Relaxed structures from a DFT study of Al on Si's site at the 90° Shockley partial in Si (Fd-3m)

They can include metastable forms and reference structures, such as a clean host or a free molecule. Learned potentials proposed many of the starting structures, and made any amorphous part.

The defect in the dipole's cell (AlSi575, charge -1), relaxed in r2SCAN:
576
Lattice="18.8602 -18.9094 0.0129 21.0645 18.9094 -0.0214 0 0 15.3992" pbc="T T T"
Si 19.642 -16.148 0.018
Si 21.829 -15.347 0.019
Si 15.072 -12.997 0.01
Si 21.738 -12.989 0.013
Si 17.292 -12.201 0.016
Si 23.922 -12.16 0.013
Si 10.547 -9.877 0.013
Si 17.264 -9.835 0.012
Si 23.899 -9.819 0.009
Si 19.489 -9.05 0.012
Si 19.522 -6.689 0.012
Si 26.128 -6.699 0.002
Si 8.258 -5.885 0.009
Si 15.07 -5.897 0.005
Si 21.75 -5.899 0.009
Si 28.34 -5.933 0.025
Si 28.387 -3.589 0.033
Si 15.169 -3.531 0.004
Si 21.857 -3.54 0.009
Si 3.678 -2.756 0.02
Si 17.443 -2.756 0.005
Si 24.091 -2.747 0.002
Si 17.74 -0.407 0.013
Si 1.081 0.398 0.03
Si 19.978 0.398 -0.005
Si 20.256 2.748 0.006
Si 34.031 2.712 -0.002
Si 7.339 2.791 0.001
Si 13.742 2.893 0.017
Si 22.505 3.543 0.006
Si 36.235 3.545 0.013
Si 15.951 3.603 0.007
Si 29.344 5.825 0.033
Si 16.014 5.938 0.01
Si 22.616 5.902 0.004
Si 31.603 6.629 -0.013
Si 18.225 6.708 0.004
Si 24.861 6.678 0.005
Si 24.892 9.045 0.003
Si 11.643 9.061 -0.008
Si 18.248 9.054 0.006
Si 13.849 9.822 0.027
Si 20.456 9.848 -0.001
Si 27.127 9.829 0.013
Si 20.421 12.204 -0.003
Si 27.101 12.204 0
Si 16.025 12.931 -0.006
Si 22.63 12.995 -0.005
Si 22.535 15.354 -0.007
Si 18.106 16.133 -0.008
Si 3.346 -0.397 0.081
Si 7.629 0.428 0.071
Si 29.279 3.443 0.078
Si 13.828 12.154 0.06
Si 30.603 -2.88 0.174
Si 13.348 0.611 0.263
Si 31.143 -0.646 0.667
Si 11.134 0.615 1.254
Si 33.345 -0.618 1.665
Si 11.719 -3.426 1.805
Si 10.577 2.866 1.759
Si 16.336 -16.144 1.945
Si 18.532 -15.343 1.948
Si 18.424 -12.987 1.938
Si 25.024 -12.958 1.923
Si 13.893 -12.259 1.933
Si 20.631 -12.196 1.937
Si 13.891 -9.866 1.927
Si 20.599 -9.84 1.933
Si 27.187 -9.819 1.908
Si 16.131 -9.064 1.938
Si 29.405 -9.096 1.928
Si 9.43 -9.044 1.939
Si 22.807 -9.04 1.935
Si 29.403 -6.777 1.935
Si 16.167 -6.687 1.94
Si 22.837 -6.689 1.933
Si 9.435 -6.64 1.929
Si 18.414 -5.907 1.937
Si 25.052 -5.906 1.927
Si 11.686 -5.825 1.868
Si 25.145 -3.554 1.929
Si 4.832 -3.533 1.948
Si 18.52 -3.543 1.941
Si 33.754 -2.907 1.932
Si 20.771 -2.751 1.931
Si 14.057 -2.702 1.908
Si 21.047 -0.399 1.915
Si 27.618 -0.425 1.883
Si 23.317 0.392 1.865
Si 37.712 0.403 1.917
Si 23.601 2.743 1.929
Si 4.076 2.762 1.934
Si 16.963 2.754 1.937
Si 32.724 3.378 1.912
Si 19.189 3.545 1.934
Si 25.885 3.491 1.924
Si 6.227 3.609 1.905
Si 12.71 3.729 1.921
Si 32.716 5.794 1.912
Si 19.295 5.9 1.93
Si 25.984 5.869 1.922
Si 12.734 6.036 1.932
Si 14.949 6.737 1.936
Si 21.519 6.697 1.928
Si 8.341 6.768 1.863
Si 28.26 9.037 1.943
Si 14.954 9.063 1.948
Si 21.554 9.057 1.927
Si 17.154 9.843 1.932
Si 23.779 9.847 1.925
Si 17.119 12.184 1.932
Si 23.754 12.212 1.924
Si 19.309 12.988 1.924
Si 25.977 13.01 1.926
Si 19.212 15.338 1.917
Si 21.396 16.144 1.917
Si 21.082 18.503 1.928
Si 31.6 -6.025 2.03
Si 27.361 -2.782 1.958
Si 7.056 -2.706 1.956
Si 14.529 -0.374 2.01
Si 4.479 0.415 2
Si 16.747 0.4 1.961
Si 30.36 2.657 2.029
Si 28.246 6.644 1.96
Si 31.583 -3.706 2.101
Si 6.791 -0.339 2.107
Si 29.818 0.34 2.313
Si 11.233 -0.343 3.462
Si 34.25 0.333 3.679
Si 9.468 3.684 3.695
Si 26.091 -9.067 3.84
Si 12.774 -9.035 3.844
Si 12.791 -6.635 3.824
Si 24.078 -2.756 3.849
Si 10.658 -2.649 3.753
Si 24.298 -0.402 3.824
Si 36.564 -0.416 3.786
Si 1.104 0.406 3.847
Si 26.517 0.371 3.775
Si 33.978 2.702 3.816
Si 13.681 2.781 3.828
Si 36.206 3.528 3.832
Si 22.624 5.905 3.849
Si 9.45 6.008 3.765
Si 31.606 6.628 3.848
Si 24.872 6.685 3.843
Si 24.907 9.062 3.846
Si 20.412 12.195 3.849
Si 27.143 12.258 3.848
Si 22.619 12.987 3.846
Si 22.518 15.343 3.842
Si 18.108 16.146 3.84
Si 19.653 -16.144 3.871
Si 21.836 -15.34 3.872
Si 15.061 -13.014 3.855
Si 21.735 -12.99 3.862
Si 17.285 -12.215 3.86
Si 23.927 -12.192 3.858
Si 10.545 -9.876 3.86
Si 17.262 -9.85 3.858
Si 23.892 -9.849 3.856
Si 19.487 -9.06 3.858
Si 19.522 -6.7 3.857
Si 26.096 -6.739 3.851
Si 28.311 -6.038 3.856
Si 15.053 -5.872 3.863
Si 21.747 -5.903 3.856
Si 8.322 -5.804 3.863
Si 28.334 -3.73 3.865
Si 34.819 -3.616 3.884
Si 15.127 -3.495 3.869
Si 21.852 -3.548 3.852
Si 8.31 -3.389 3.854
Si 3.654 -2.764 3.864
Si 17.421 -2.744 3.867
Si 3.335 -0.403 3.871
Si 17.722 -0.395 3.922
Si 13.429 0.424 3.901
Si 19.993 0.395 3.873
Si 20.261 2.748 3.859
Si 26.981 2.701 3.874
Si 7.296 2.893 3.856
Si 22.508 3.541 3.851
Si 15.897 3.552 3.857
Si 29.351 5.819 3.911
Si 15.991 5.903 3.86
Si 18.206 6.686 3.853
Si 11.642 6.772 3.853
Si 18.237 9.035 3.853
Si 11.639 9.092 3.861
Si 13.859 9.809 3.883
Si 20.444 9.838 3.852
Si 27.146 9.868 3.857
Si 13.845 12.129 3.918
Si 16.022 12.951 3.867
Si 30.469 -2.871 4.028
Si 29.326 3.416 3.984
Si 7.703 0.603 4.123
Si 29.911 -0.616 4.525
Si 9.906 0.607 5.124
Si 27.697 -0.612 5.523
Si 10.444 2.851 5.628
Si 11.709 -3.436 5.738
Si 33.414 -0.429 5.717
Si 37.695 0.396 5.706
Si 8.357 6.75 5.715
Si 21.101 18.512 5.743
Si 16.296 -16.154 5.785
Si 18.506 -15.357 5.791
Si 18.412 -12.998 5.789
Si 25.024 -12.942 5.796
Si 13.937 -12.211 5.781
Si 20.621 -12.207 5.788
Si 20.588 -9.851 5.786
Si 13.913 -9.834 5.769
Si 27.195 -9.826 5.761
Si 9.428 -9.05 5.787
Si 22.796 -9.058 5.78
Si 29.401 -9.063 5.796
Si 16.148 -9.05 5.78
Si 16.18 -6.682 5.777
Si 22.819 -6.712 5.782
Si 29.399 -6.741 5.805
Si 9.432 -6.648 5.784
Si 31.604 -6.001 5.847
Si 18.425 -5.906 5.781
Si 25.029 -5.941 5.777
Si 11.68 -5.834 5.762
Si 25.093 -3.605 5.779
Si 4.816 -3.546 5.78
Si 18.533 -3.547 5.779
Si 27.303 -2.894 5.77
Si 20.784 -2.751 5.78
Si 33.705 -2.793 5.786
Si 7.027 -2.708 5.77
Si 14.017 -2.697 5.818
Si 21.066 -0.401 5.791
Si 4.32 0.409 5.822
Si 16.586 0.405 5.846
Si 23.305 0.403 5.773
Si 16.945 2.747 5.785
Si 4.085 2.774 5.782
Si 23.594 2.754 5.78
Si 19.176 3.538 5.777
Si 25.87 3.526 5.778
Si 32.857 3.502 5.782
Si 6.239 3.632 5.8
Si 12.656 3.583 5.755
Si 12.702 5.928 5.764
Si 19.291 5.896 5.777
Si 25.97 5.893 5.777
Si 32.78 5.877 5.771
Si 14.915 6.691 5.787
Si 21.518 6.689 5.773
Si 28.228 6.664 5.806
Si 14.938 9.029 5.804
Si 21.553 9.05 5.773
Si 28.255 9.051 5.785
Si 17.145 9.813 5.779
Si 23.777 9.837 5.771
Si 17.122 12.155 5.776
Si 23.748 12.202 5.768
Si 19.305 12.988 5.773
Si 25.968 13.001 5.769
Si 19.214 15.346 5.768
Si 21.402 16.148 5.768
Si 31.579 -3.678 5.902
Si 6.527 -0.373 5.883
Si 14.264 -0.336 5.947
Si 30.63 2.679 5.885
Si 31.228 0.37 6.179
Si 9.813 -0.374 7.309
Si 26.782 0.332 7.543
Si 10.408 -2.682 7.596
Si 24.457 -0.408 7.641
Si 34.515 0.372 7.606
Si 9.465 3.676 7.588
Si 9.441 5.999 7.642
Si 19.647 -16.147 7.714
Si 21.833 -15.346 7.716
Si 15.069 -12.998 7.714
Si 21.739 -12.989 7.713
Si 17.291 -12.203 7.715
Si 23.924 -12.159 7.712
Si 10.547 -9.869 7.715
Si 17.262 -9.837 7.712
Si 23.9 -9.817 7.708
Si 12.783 -9.055 7.696
Si 19.487 -9.051 7.711
Si 26.108 -9.035 7.686
Si 12.813 -6.669 7.674
Si 19.521 -6.691 7.711
Si 26.13 -6.695 7.702
Si 8.258 -5.883 7.708
Si 15.069 -5.898 7.705
Si 21.749 -5.9 7.708
Si 28.343 -5.928 7.725
Si 28.388 -3.583 7.734
Si 34.807 -3.633 7.688
Si 8.185 -3.51 7.698
Si 15.168 -3.532 7.704
Si 21.856 -3.541 7.709
Si 3.679 -2.754 7.72
Si 17.442 -2.757 7.705
Si 24.091 -2.75 7.702
Si 17.738 -0.408 7.713
Si 36.724 -0.409 7.665
Si 1.083 0.398 7.729
Si 19.977 0.396 7.695
Si 20.249 2.747 7.702
Si 27.02 2.696 7.665
Si 34.01 2.708 7.718
Si 7.341 2.791 7.702
Si 13.74 2.893 7.718
Si 29.334 3.428 7.735
Si 22.494 3.545 7.699
Si 36.223 3.546 7.704
Si 15.949 3.602 7.709
Si 29.357 5.829 7.718
Si 16.014 5.937 7.711
Si 22.613 5.904 7.701
Si 31.608 6.638 7.698
Si 11.646 6.74 7.684
Si 18.224 6.708 7.704
Si 24.857 6.681 7.702
Si 24.889 9.048 7.7
Si 11.644 9.063 7.692
Si 18.248 9.053 7.706
Si 13.85 9.824 7.727
Si 20.455 9.849 7.699
Si 27.123 9.838 7.707
Si 20.421 12.205 7.697
Si 27.099 12.211 7.697
Si 16.021 12.941 7.691
Si 22.63 12.997 7.695
Si 22.536 15.355 7.693
Si 18.103 16.135 7.691
Si 3.348 -0.395 7.78
Si 7.63 0.428 7.771
Si 13.828 12.156 7.76
Si 30.602 -2.85 7.862
Si 13.347 0.611 7.963
Si 31.137 -0.604 8.37
Si 11.134 0.616 8.955
Si 33.343 -0.604 9.371
Si 11.719 -3.425 9.505
Si 10.577 2.867 9.46
Si 16.339 -16.143 9.634
Si 18.535 -15.343 9.638
Si 18.425 -12.986 9.637
Si 25.024 -12.958 9.623
Si 13.894 -12.257 9.638
Si 20.631 -12.195 9.636
Si 13.892 -9.864 9.629
Si 20.6 -9.839 9.632
Si 27.187 -9.818 9.608
Si 16.132 -9.063 9.639
Si 29.405 -9.094 9.628
Si 9.43 -9.043 9.642
Si 22.807 -9.039 9.634
Si 29.401 -6.774 9.636
Si 16.168 -6.686 9.641
Si 22.837 -6.689 9.633
Si 9.435 -6.638 9.629
Si 18.415 -5.907 9.637
Si 25.052 -5.906 9.627
Si 11.686 -5.824 9.568
Si 25.145 -3.554 9.629
Si 4.832 -3.533 9.648
Si 18.52 -3.543 9.64
Si 33.749 -2.896 9.633
Si 20.772 -2.751 9.631
Si 14.057 -2.702 9.608
Si 21.048 -0.399 9.613
Si 27.622 -0.425 9.59
Si 23.319 0.391 9.564
Si 37.711 0.404 9.616
Si 23.601 2.744 9.607
Si 4.076 2.762 9.633
Si 16.964 2.754 9.637
Si 32.726 3.382 9.639
Si 19.189 3.545 9.633
Si 25.884 3.494 9.6
Si 6.227 3.609 9.605
Si 12.71 3.729 9.623
Si 32.718 5.797 9.623
Si 19.296 5.9 9.629
Si 25.983 5.872 9.614
Si 12.734 6.036 9.632
Si 28.243 6.649 9.649
Si 14.949 6.737 9.636
Si 21.519 6.697 9.627
Si 8.342 6.769 9.563
Si 28.26 9.04 9.627
Si 14.954 9.064 9.648
Si 21.554 9.057 9.626
Si 17.154 9.844 9.629
Si 23.78 9.847 9.625
Si 17.119 12.185 9.627
Si 23.754 12.212 9.623
Si 19.309 12.989 9.623
Si 25.978 13.01 9.626
Si 19.211 15.339 9.615
Si 21.396 16.144 9.616
Si 21.081 18.503 9.625
Si 31.596 -6.012 9.723
Si 27.362 -2.781 9.661
Si 7.057 -2.706 9.656
Si 14.529 -0.374 9.709
Si 4.479 0.415 9.701
Si 16.747 0.399 9.661
Si 30.361 2.662 9.724
Si 31.576 -3.689 9.794
Si 6.792 -0.339 9.806
Si 29.817 0.348 10.038
Si 11.233 -0.343 11.162
Si 34.253 0.338 11.391
Si 9.467 3.684 11.395
Si 26.089 -9.068 11.54
Si 12.774 -9.033 11.546
Si 12.792 -6.633 11.523
Si 24.08 -2.753 11.549
Si 10.658 -2.65 11.453
Si 24.304 -0.399 11.524
Si 36.564 -0.416 11.485
Si 1.102 0.405 11.546
Si 26.519 0.382 11.476
Si 26.959 2.718 11.547
Si 34.011 2.712 11.528
Si 13.683 2.781 11.528
Si 22.518 3.54 11.543
Si 36.226 3.53 11.522
Si 22.627 5.904 11.546
Si 9.449 6.008 11.464
Si 24.874 6.683 11.541
Si 24.909 9.06 11.544
Si 20.413 12.194 11.548
Si 27.144 12.252 11.546
Si 22.619 12.986 11.546
Si 22.518 15.342 11.541
Si 18.109 16.146 11.539
Si 19.649 -16.144 11.568
Si 21.833 -15.341 11.569
Si 15.066 -13.01 11.558
Si 21.734 -12.99 11.562
Si 17.288 -12.212 11.559
Si 23.926 -12.193 11.557
Si 10.546 -9.88 11.561
Si 17.265 -9.847 11.558
Si 23.89 -9.85 11.556
Si 19.489 -9.058 11.557
Si 19.524 -6.698 11.556
Si 26.094 -6.741 11.552
Si 28.307 -6.039 11.558
Si 15.054 -5.87 11.563
Si 21.748 -5.902 11.556
Si 8.322 -5.805 11.563
Si 28.333 -3.732 11.567
Si 34.823 -3.623 11.578
Si 15.128 -3.493 11.569
Si 21.854 -3.546 11.552
Si 8.309 -3.39 11.553
Si 3.654 -2.765 11.564
Si 17.422 -2.743 11.566
Si 3.334 -0.404 11.57
Si 17.724 -0.394 11.621
Si 13.429 0.424 11.601
Si 19.996 0.396 11.572
Si 20.269 2.748 11.554
Si 7.294 2.893 11.557
Si 29.266 3.446 11.636
Si 15.899 3.552 11.558
Si 29.336 5.827 11.591
Si 15.992 5.904 11.56
Si 31.602 6.624 11.557
Si 18.207 6.686 11.553
Si 11.641 6.773 11.553
Si 18.237 9.036 11.551
Si 11.638 9.092 11.56
Si 13.856 9.815 11.58
Si 20.445 9.838 11.552
Si 27.15 9.86 11.553
Si 13.842 12.137 11.613
Si 16.023 12.948 11.56
Si 30.465 -2.871 11.724
Si 7.703 0.603 11.823
Si 29.939 -0.617 12.25
Si 9.906 0.607 12.824
Si 27.711 -0.597 13.224
Si 10.444 2.851 13.328
Si 11.709 -3.437 13.438
Si 33.429 -0.468 13.42
Si 37.695 0.395 13.406
Si 8.356 6.749 13.415
Si 21.1 18.511 13.443
Si 16.3 -16.153 13.485
Si 18.508 -15.357 13.491
Si 18.413 -12.997 13.489
Si 25.022 -12.943 13.496
Si 13.945 -12.189 13.481
Si 20.621 -12.206 13.488
Si 20.589 -9.85 13.486
Si 13.925 -9.82 13.468
Si 27.194 -9.828 13.46
Si 9.428 -9.053 13.487
Si 22.796 -9.057 13.48
Si 29.4 -9.065 13.496
Si 16.157 -9.038 13.48
Si 9.433 -6.651 13.484
Si 16.186 -6.674 13.477
Si 22.821 -6.71 13.482
Si 29.399 -6.743 13.504
Si 31.603 -6 13.546
Si 18.43 -5.9 13.481
Si 25.031 -5.937 13.477
Si 11.68 -5.834 13.462
Si 4.816 -3.551 13.48
Si 25.098 -3.6 13.48
Si 18.537 -3.543 13.479
Si 27.307 -2.882 13.47
Si 33.721 -2.817 13.486
Si 7.026 -2.709 13.47
Si 14.017 -2.697 13.518
Si 20.786 -2.748 13.479
Si 21.068 -0.398 13.49
Si 4.318 0.409 13.521
Si 16.589 0.406 13.545
Si 23.306 0.406 13.472
Si 16.952 2.748 13.484
Si 4.08 2.773 13.482
Si 23.598 2.757 13.479
Si 19.186 3.538 13.476
Si 25.87 3.527 13.477
Si 32.903 3.516 13.47
Si 6.236 3.631 13.5
Si 12.656 3.583 13.454
Si 12.702 5.928 13.463
Si 19.294 5.897 13.477
Si 25.971 5.893 13.477
Si 32.806 5.877 13.468
Si 14.915 6.693 13.485
Si 21.522 6.687 13.473
Si 28.229 6.66 13.505
Si 14.937 9.032 13.5
Si 21.555 9.048 13.473
Si 28.256 9.045 13.485
Si 17.145 9.813 13.477
Si 23.78 9.834 13.471
Si 17.122 12.153 13.473
Si 23.749 12.199 13.468
Si 19.305 12.987 13.472
Si 25.97 12.995 13.469
Si 19.215 15.344 13.467
Si 21.402 16.148 13.467
Si 31.583 -3.679 13.599
Si 6.526 -0.374 13.583
Si 14.266 -0.336 13.646
Al 30.613 2.682 13.573
Si 31.282 0.332 13.902
Si 9.813 -0.374 15.009
Si 26.777 0.344 15.241
Si 10.407 -2.683 15.295
Si 24.457 -0.405 15.341
Si 34.518 0.368 15.302
Si 9.463 3.676 15.287
Si 9.441 5.998 15.341
Si 12.783 -9.055 15.394
Si 26.106 -9.037 15.386
Si 12.813 -6.67 15.374
Si 34.815 -3.648 15.39
Si 8.184 -3.512 15.397
Si 36.725 -0.411 15.367
Si 26.998 2.709 15.388
Si 11.645 6.739 15.383
